Relaxed surfaces of MnGaSn (I4/mmm)

Miller indices refer to the conventional cell with roughly a = 4.1 Å, c = 12.4 Å. A slab's termination, or an adsorbate's site, needn't be the most stable one. Unless it was free, the lattice is the bulk crystal's, which may come from another functional.

A (001) slab with C added as an adsorbate (1 C, 8 Ga, 8 Mn and 8 Sn atoms, net moment 0.2 μB), relaxed in r2SCAN with the first 12 atoms held:
25
Lattice="4.2567 4.2567 0 -4.2567 4.2567 0 0 0 24.3027" pbc="T T F"
Sn -2.128 2.128 5.675
Sn 2.128 2.128 5.675
Ga 0 0 6.176
Ga 0 4.257 6.176
Mn 0 2.128 7.761
Mn -2.128 4.257 7.761
Mn 2.128 4.257 7.761
Mn 0 6.385 7.761
Ga 0 0 9.42
Ga 0 4.257 9.42
Sn -2.128 2.128 9.664
Sn 2.128 2.128 9.664
Sn -0.027 0.071 12.128
Sn -0.012 4.298 12.145
Ga -2.132 6.378 12.373
Ga 2.127 6.362 12.385
Mn -2.124 4.228 14.01
Mn 0.005 6.471 14.009
Mn 0.05 2.174 14.056
Mn 2.098 4.202 14.109
C 0.885 3.315 15.392
Ga -2.006 2.156 15.549
Ga -1.978 6.2 15.727
Sn -4.128 4.287 16.115
Sn 0.303 4.875 16.787

A (001) slab with O added as an adsorbate (8 Ga, 8 Mn, 1 O and 8 Sn atoms), relaxed in r2SCAN with the first 12 atoms held:
25
Lattice="4.2567 4.2567 0 -4.2567 4.2567 0 0 0 24.3027" pbc="T T F"
Sn -2.128 2.128 5.675
Sn 2.128 2.128 5.675
Ga 0 0 6.176
Ga 0 4.257 6.176
Mn 0 2.128 7.761
Mn -2.128 4.257 7.761
Mn 2.128 4.257 7.761
Mn 0 6.385 7.761
Ga 0 0 9.42
Ga 0 4.257 9.42
Sn -2.128 2.128 9.664
Sn 2.128 2.128 9.664
Sn -0.026 0.027 12.126
Sn 0.023 4.235 12.157
Ga -2.105 2.106 12.409
Ga 2.087 2.17 12.357
Mn -2.157 4.321 13.946
Mn -0.064 6.414 13.946
Mn 0.031 2.097 14.192
Mn 2.161 4.226 14.192
Ga -2.213 2.214 15.529
Ga 2.112 2.146 15.877
Sn -0.107 4.364 15.979
Sn -4.193 4.193 16.102
O -1.245 5.503 17.206

A (001) slab with O added as an adsorbate (8 Ga, 8 Mn, 1 O and 8 Sn atoms, net moment 0.1 μB), relaxed in r2SCAN with the first 12 atoms held:
25
Lattice="4.2567 4.2567 0 -4.2567 4.2567 0 0 0 24.3027" pbc="T T F"
Sn -2.128 2.128 5.675
Sn 2.128 2.128 5.675
Ga 0 0 6.176
Ga 0 4.257 6.176
Mn 0 2.128 7.761
Mn -2.128 4.257 7.761
Mn 2.128 4.257 7.761
Mn 0 6.385 7.761
Ga 0 0 9.42
Ga 0 4.257 9.42
Sn -2.128 2.128 9.664
Sn 2.128 2.128 9.664
Sn 0.002 0.003 12.144
Sn 0.002 4.254 12.144
Ga 2.105 2.128 12.384
Ga 2.097 6.385 12.367
Mn -0.071 2.128 14.005
Mn -0.042 6.385 14.024
Mn -2.127 4.237 14.098
Mn 2.129 4.276 14.098
Ga 2.114 2.128 15.615
Ga 1.796 6.385 15.778
Sn -0.134 0.256 16.253
Sn -0.134 4.001 16.253
O -1.099 2.128 17.031

A (001) slab (8 Ga, 8 Mn and 8 Sn atoms), relaxed in r2SCAN with the first 12 atoms held:
24
Lattice="4.2567 4.2567 0 -4.2567 4.2567 0 0 0 24.3027" pbc="T T F"
Sn -2.128 2.128 5.675
Sn 2.128 2.128 5.675
Ga 0 0 6.176
Ga 0 4.257 6.176
Mn 0 2.128 7.761
Mn -2.128 4.257 7.761
Mn 2.128 4.257 7.761
Mn 0 6.385 7.761
Ga 0 0 9.42
Ga 0 4.257 9.42
Sn -2.128 2.128 9.664
Sn 2.128 2.128 9.664
Sn -4.249 4.25 12.136
Sn 0.006 4.251 12.136
Ga -2.122 2.123 12.383
Ga -2.124 6.382 12.383
Mn 0.006 2.12 14.048
Mn -2.12 4.251 14.049
Mn 2.138 4.252 14.049
Mn 0.006 6.377 14.049
Ga -2.122 2.123 15.641
Ga -2.122 6.38 15.639
Sn -4.248 4.249 16.127
Sn 0.013 4.244 16.126

A (001) slab (4 Ga, 4 Mn and 4 Sn atoms), relaxed in RPBE:
12
Lattice="4.2952 0 0 0 4.2952 0 0 0 24.3821" pbc="T T F"
Sn 0 0 6.902
Ga 2.148 2.148 7.48
Mn 2.148 0 9.025
Mn 0 2.148 9.025
Ga 2.148 2.148 10.67
Sn 0 0 10.923
Sn 2.148 2.148 13.459
Ga 0 0 13.712
Mn 2.148 0 15.357
Mn 0 2.148 15.357
Ga 0 0 16.902
Sn 2.148 2.148 17.48

A (001) slab with N added as an adsorbate (8 Ga, 8 Mn, 1 N and 8 Sn atoms, net moment 0.6 μB), relaxed in RPBE with the first 16 atoms held:
25
Lattice="4.2952 4.2952 0 -4.2952 4.2952 0 0 0 24.3821" pbc="T T F"
Sn 0 0 5.652
Sn 0 4.295 5.652
Ga -2.148 2.148 6.23
Ga 2.148 2.148 6.23
Mn 0 2.148 7.775
Mn -2.148 4.295 7.775
Mn 2.148 4.295 7.775
Mn 0 6.443 7.775
Ga -2.148 2.148 9.42
Ga 2.148 2.148 9.42
Sn 0 0 9.673
Sn 0 4.295 9.673
Sn -2.148 2.148 12.209
Sn 2.148 2.148 12.209
Ga 0 0 12.462
Ga 0 4.295 12.462
Mn 2.148 4.295 14.011
Mn -0.009 2.245 14.143
Mn -0.009 6.345 14.143
Mn -2.011 4.295 14.257
Ga 4.026 4.295 15.553
Ga 0.491 4.295 15.904
N -2.715 4.295 16.042
Sn -1.647 2.399 16.674
Sn -1.647 6.191 16.674

A (001) slab with N added as an adsorbate (8 Ga, 8 Mn, 1 N and 8 Sn atoms, net moment 0.3 μB), relaxed in RPBE with the first 16 atoms held:
25
Lattice="4.2952 4.2952 0 -4.2952 4.2952 0 0 0 24.3821" pbc="T T F"
Sn 0 0 5.652
Sn 0 4.295 5.652
Ga -2.148 2.148 6.23
Ga 2.148 2.148 6.23
Mn 0 2.148 7.775
Mn -2.148 4.295 7.775
Mn 2.148 4.295 7.775
Mn 0 6.443 7.775
Ga -2.148 2.148 9.42
Ga 2.148 2.148 9.42
Sn 0 0 9.673
Sn 0 4.295 9.673
Sn -2.148 2.148 12.209
Sn 2.148 2.148 12.209
Ga 0 0 12.462
Ga 0 4.295 12.462
Mn -2.148 4.295 14.134
Mn 2.148 4.295 14.075
Mn 0 2.148 14.155
Mn 0 6.443 14.155
Ga -4.276 4.295 15.788
Ga -0.019 4.295 15.788
N -2.148 4.295 16.067
Sn 2.148 2.357 16.477
Sn 2.148 6.234 16.477

A (001) slab (8 Ga, 8 Mn and 8 Sn atoms), relaxed in RPBE with the first 16 atoms held:
24
Lattice="4.2952 4.2952 0 -4.2952 4.2952 0 0 0 24.3821" pbc="T T F"
Sn 0 0 5.652
Sn 0 4.295 5.652
Ga -2.148 2.148 6.23
Ga 2.148 2.148 6.23
Mn 0 2.148 7.775
Mn -2.148 4.295 7.775
Mn 2.148 4.295 7.775
Mn 0 6.443 7.775
Ga -2.148 2.148 9.42
Ga 2.148 2.148 9.42
Sn 0 0 9.673
Sn 0 4.295 9.673
Sn -2.148 2.148 12.209
Sn 2.148 2.148 12.209
Ga 0 0 12.462
Ga 0 4.295 12.462
Mn 0.011 2.149 14.114
Mn -2.147 4.295 14.111
Mn 2.147 4.295 14.114
Mn 0.011 6.442 14.114
Ga -4.291 4.295 15.672
Ga 0.006 4.295 15.675
Sn -2.125 2.153 16.239
Sn -2.125 6.437 16.239

A (001) slab with N added as an adsorbate (8 Ga, 8 Mn, 1 N and 8 Sn atoms, net moment 0.5 μB), relaxed in r2SCAN with the first 12 atoms held:
25
Lattice="4.2567 4.2567 0 -4.2567 4.2567 0 0 0 24.3027" pbc="T T F"
Sn -2.128 2.128 5.675
Sn 2.128 2.128 5.675
Ga 0 0 6.176
Ga 0 4.257 6.176
Mn 0 2.128 7.761
Mn -2.128 4.257 7.761
Mn 2.128 4.257 7.761
Mn 0 6.385 7.761
Ga 0 0 9.42
Ga 0 4.257 9.42
Sn -2.128 2.128 9.664
Sn 2.128 2.128 9.664
Sn -0.006 0.029 12.138
Sn -0.006 4.227 12.138
Ga -2.082 6.385 12.345
Ga -2.064 2.128 12.406
Mn 0.067 6.385 13.929
Mn 0.17 2.128 14.148
Mn 2.136 4.177 14.058
Mn -2.121 4.336 14.058
Ga 1.881 6.385 15.542
Ga -1.597 6.385 15.772
N -0.534 2.128 15.942
Sn 0.617 3.93 16.622
Sn -3.64 4.583 16.622

A (001) slab with N added as an adsorbate (8 Ga, 8 Mn, 1 N and 8 Sn atoms, net moment 0.3 μB), relaxed in r2SCAN with the first 12 atoms held:
25
Lattice="4.2567 4.2567 0 -4.2567 4.2567 0 0 0 24.3027" pbc="T T F"
Sn -2.128 2.128 5.675
Sn 2.128 2.128 5.675
Ga 0 0 6.176
Ga 0 4.257 6.176
Mn 0 2.128 7.761
Mn -2.128 4.257 7.761
Mn 2.128 4.257 7.761
Mn 0 6.385 7.761
Ga 0 0 9.42
Ga 0 4.257 9.42
Sn -2.128 2.128 9.664
Sn 2.128 2.128 9.664
Sn 0 0.01 12.146
Sn 0 4.246 12.146
Ga -2.111 6.385 12.383
Ga 2.111 6.385 12.383
Mn 0 2.128 14.01
Mn 0 6.385 14.049
Mn -2.128 4.257 14.099
Mn 2.128 4.257 14.099
Ga -2.076 6.385 15.773
Ga 2.076 6.385 15.773
N 0 6.386 16.006
Sn 0 0.231 16.363
Sn 0 4.025 16.363

A (001) slab with H added as an adsorbate (8 Ga, 1 H, 8 Mn and 8 Sn atoms), relaxed in r2SCAN with the first 12 atoms held:
25
Lattice="4.2567 4.2567 0 -4.2567 4.2567 0 0 0 24.3027" pbc="T T F"
Sn -2.128 2.128 5.675
Sn 2.128 2.128 5.675
Ga 0 0 6.176
Ga 0 4.257 6.176
Mn 0 2.128 7.761
Mn -2.128 4.257 7.761
Mn 2.128 4.257 7.761
Mn 0 6.385 7.761
Ga 0 0 9.42
Ga 0 4.257 9.42
Sn -2.128 2.128 9.664
Sn 2.128 2.128 9.664
Sn 0.001 4.241 12.16
Sn -0.001 8.498 12.16
Ga -2.128 6.369 12.346
Ga 2.128 6.37 12.4
Mn 0.046 2.108 14.053
Mn 2.128 4.193 14.053
Mn -2.128 4.284 14.052
Mn -0.046 6.365 14.053
Ga 2.128 6.367 15.569
Ga -2.128 6.364 15.82
Sn 0 4.236 16.033
Sn 0 8.493 16.033
H -2.129 6.377 17.384

A (001) slab with H added as an adsorbate (8 Ga, 1 H, 8 Mn and 8 Sn atoms), relaxed in r2SCAN with the first 12 atoms held:
25
Lattice="4.2567 4.2567 0 -4.2567 4.2567 0 0 0 24.3027" pbc="T T F"
Sn -2.128 2.128 5.675
Sn 2.128 2.128 5.675
Ga 0 0 6.176
Ga 0 4.257 6.176
Mn 0 2.128 7.761
Mn -2.128 4.257 7.761
Mn 2.128 4.257 7.761
Mn 0 6.385 7.761
Ga 0 0 9.42
Ga 0 4.257 9.42
Sn -2.128 2.128 9.664
Sn 2.128 2.128 9.664
Sn 0 4.248 12.105
Sn 0 8.508 12.131
Ga -2.129 6.376 12.383
Ga 2.129 6.376 12.383
Mn 0 2.156 14.035
Mn -2.09 4.245 14.03
Mn 2.09 4.245 14.03
Mn 0 6.336 14.026
Ga -2.126 6.372 15.551
Ga 2.126 6.372 15.551
Sn 0 8.498 15.854
Sn 0 4.243 16.116
H 0 8.493 17.576

A (001) slab with Cl added as an adsorbate (1 Cl, 8 Ga, 8 Mn and 8 Sn atoms), relaxed in r2SCAN with the first 12 atoms held:
25
Lattice="4.2567 4.2567 0 -4.2567 4.2567 0 0 0 24.3027" pbc="T T F"
Sn -2.128 2.128 5.675
Sn 2.128 2.128 5.675
Ga 0 0 6.176
Ga 0 4.257 6.176
Mn 0 2.128 7.761
Mn -2.128 4.257 7.761
Mn 2.128 4.257 7.761
Mn 0 6.385 7.761
Ga 0 0 9.42
Ga 0 4.257 9.42
Sn -2.128 2.128 9.664
Sn 2.128 2.128 9.664
Sn 0 0 12.159
Sn 0 4.257 12.159
Ga -2.128 2.128 12.387
Ga 2.128 2.128 12.353
Mn 0.024 2.128 14.05
Mn 2.128 4.232 14.05
Mn -2.128 4.281 14.05
Mn -0.024 6.385 14.05
Ga -2.128 2.128 15.587
Ga 2.128 2.128 15.721
Sn 0 0 16.046
Sn 0 4.257 16.046
Cl 2.128 2.128 17.965

A (001) slab with Cl added as an adsorbate (1 Cl, 8 Ga, 8 Mn and 8 Sn atoms), relaxed in r2SCAN with the first 12 atoms held:
25
Lattice="4.2567 4.2567 0 -4.2567 4.2567 0 0 0 24.3027" pbc="T T F"
Sn -2.128 2.128 5.675
Sn 2.128 2.128 5.675
Ga 0 0 6.176
Ga 0 4.257 6.176
Mn 0 2.128 7.761
Mn -2.128 4.257 7.761
Mn 2.128 4.257 7.761
Mn 0 6.385 7.761
Ga 0 0 9.42
Ga 0 4.257 9.42
Sn -2.128 2.128 9.664
Sn 2.128 2.128 9.664
Sn 0 0 12.15
Sn 0 4.257 12.098
Ga -2.129 2.129 12.38
Ga 2.129 2.129 12.38
Mn 0 2.187 14.03
Mn -2.07 4.257 14.031
Mn 2.07 4.257 14.031
Mn 0 6.326 14.032
Ga -2.128 2.128 15.552
Ga 2.128 2.128 15.552
Sn 0 -0.001 15.8
Sn 0 4.254 16.159
Cl 0 0 18.178

A (001) slab with H added as an adsorbate (8 Ga, 1 H, 8 Mn and 8 Sn atoms), relaxed in RPBE with the first 16 atoms held:
25
Lattice="4.2952 4.2952 0 -4.2952 4.2952 0 0 0 24.3821" pbc="T T F"
Sn 0 0 5.652
Sn 0 4.295 5.652
Ga -2.148 2.148 6.23
Ga 2.148 2.148 6.23
Mn 0 2.148 7.775
Mn -2.148 4.295 7.775
Mn 2.148 4.295 7.775
Mn 0 6.443 7.775
Ga -2.148 2.148 9.42
Ga 2.148 2.148 9.42
Sn 0 0 9.673
Sn 0 4.295 9.673
Sn -2.148 2.148 12.209
Sn 2.148 2.148 12.209
Ga 0 0 12.462
Ga 0 4.295 12.462
Mn 0 2.189 14.104
Mn -2.106 4.296 14.103
Mn 2.106 4.296 14.103
Mn 0 6.4 14.103
Ga 0 0 15.583
Ga 0 4.294 15.836
Sn -2.149 2.149 16.112
Sn 2.149 2.149 16.112
H 0 4.295 17.425

A (001) slab with H added as an adsorbate (8 Ga, 1 H, 8 Mn and 8 Sn atoms), relaxed in RPBE with the first 16 atoms held:
25
Lattice="4.2952 4.2952 0 -4.2952 4.2952 0 0 0 24.3821" pbc="T T F"
Sn 0 0 5.652
Sn 0 4.295 5.652
Ga -2.148 2.148 6.23
Ga 2.148 2.148 6.23
Mn 0 2.148 7.775
Mn -2.148 4.295 7.775
Mn 2.148 4.295 7.775
Mn 0 6.443 7.775
Ga -2.148 2.148 9.42
Ga 2.148 2.148 9.42
Sn 0 0 9.673
Sn 0 4.295 9.673
Sn -2.148 2.148 12.209
Sn 2.148 2.148 12.209
Ga 0 0 12.462
Ga 0 4.295 12.462
Mn -0.04 2.148 14.117
Mn -2.148 4.256 14.118
Mn 2.148 4.335 14.118
Mn 0.039 6.443 14.119
Ga -0.001 0 15.62
Ga -0.001 4.296 15.62
Sn 2.145 2.148 15.928
Sn 2.144 6.443 16.26
H -2.147 6.443 17.673
